Relaxed structures from a DFT study of the aqueous oxidation of the Si-Si bond of Si(SiH3)(OH)F-SiH3 (a cluster model of silicon) by H2O2; 3 further explicit waters, multistep oxidation

They can include metastable forms and fragments. Learned potentials proposed many of the starting structures.

The reactants' complex (1 F, 15 H, 6 O and 3 Si atoms, singlet), relaxed in B3LYP-D4 in a continuum of water:
25
pbc="F F F"
O 0.444 -0.647 0.635
Si 1.327 0.202 -0.46
F 0.262 0.894 -1.521
Si 2.344 1.988 0.684
Si 2.678 -1.221 -1.766
O -1.363 0.582 2.254
O -2.503 0.7 1.383
O -1.732 2.614 -0.324
O -3.146 -1.669 0.109
O -0.731 -2.873 -0.02
H 0.039 -1.538 0.37
H 1.302 2.795 1.372
H 3.076 2.85 -0.279
H 3.301 1.457 1.688
H 1.836 -2.283 -2.378
H 3.347 -0.443 -2.84
H 3.709 -1.85 -0.902
H -0.701 0.097 1.694
H -2.246 1.445 0.765
H -1.078 2.16 -0.884
H -1.228 3.311 0.125
H -3.801 -2.107 0.674
H -2.926 -0.827 0.576
H -0.548 -3.115 -0.941
H -1.661 -2.522 -0.016

The products' complex (1 F, 15 H, 6 O and 3 Si atoms, singlet), relaxed in B3LYP-D4 in a continuum of water:
25
pbc="F F F"
O 1.42 -0.715 -0.677
Si 0.504 0.052 -1.784
F 1.383 0.173 -3.148
Si -0.18 2.204 -1.169
Si -2.164 -1.693 -1.9
O -0.738 -0.911 -2.178
O 0.677 1.56 2.518
O -1.321 -0.212 1.959
O 2.769 0.677 1.061
O -0.007 -2.421 0.98
H 1.988 -0.173 -0.037
H -1.222 2.101 -0.117
H -0.752 2.893 -2.354
H 0.972 2.985 -0.654
H -2.809 -1.134 -0.688
H -3.038 -1.489 -3.077
H -1.898 -3.137 -1.714
H -0.063 0.925 2.334
H 0.814 1.519 3.477
H -0.889 -1.037 1.625
H -1.854 0.109 1.215
H 2.041 1.046 1.631
H 3.201 1.448 0.663
H 0.606 -1.924 0.392
H 0.561 -2.843 1.642

An intermediate (1 F, 15 H, 6 O and 3 Si atoms, singlet), relaxed in B3LYP-D4 in a continuum of water:
25
pbc="F F F"
O 1.53 -0.392 0.259
Si 0.865 0.71 -0.88
F 2.46 0.898 -1.606
Si 0.836 2.986 -0.258
Si 0.085 -0.102 -2.962
O -0.812 0.382 -0.242
O -0.991 0.866 1.128
O -0.8 -1.019 3.157
O -1.689 -2.178 -0.273
O 0.327 -2.378 1.292
H 2.491 -0.494 0.18
H 1.543 3.216 1.036
H -0.533 3.558 -0.115
H 1.542 3.825 -1.269
H 0.297 0.946 -4.003
H 0.891 -1.286 -3.38
H -1.348 -0.499 -3.036
H -0.931 -0.27 2.528
H -1.793 1.411 1.044
H -0.223 -0.673 3.856
H -2.546 -2.289 0.167
H -1.523 -1.199 -0.304
H -0.492 -2.462 0.678
H 0.871 -1.61 0.862
H -0.055 -1.949 2.139
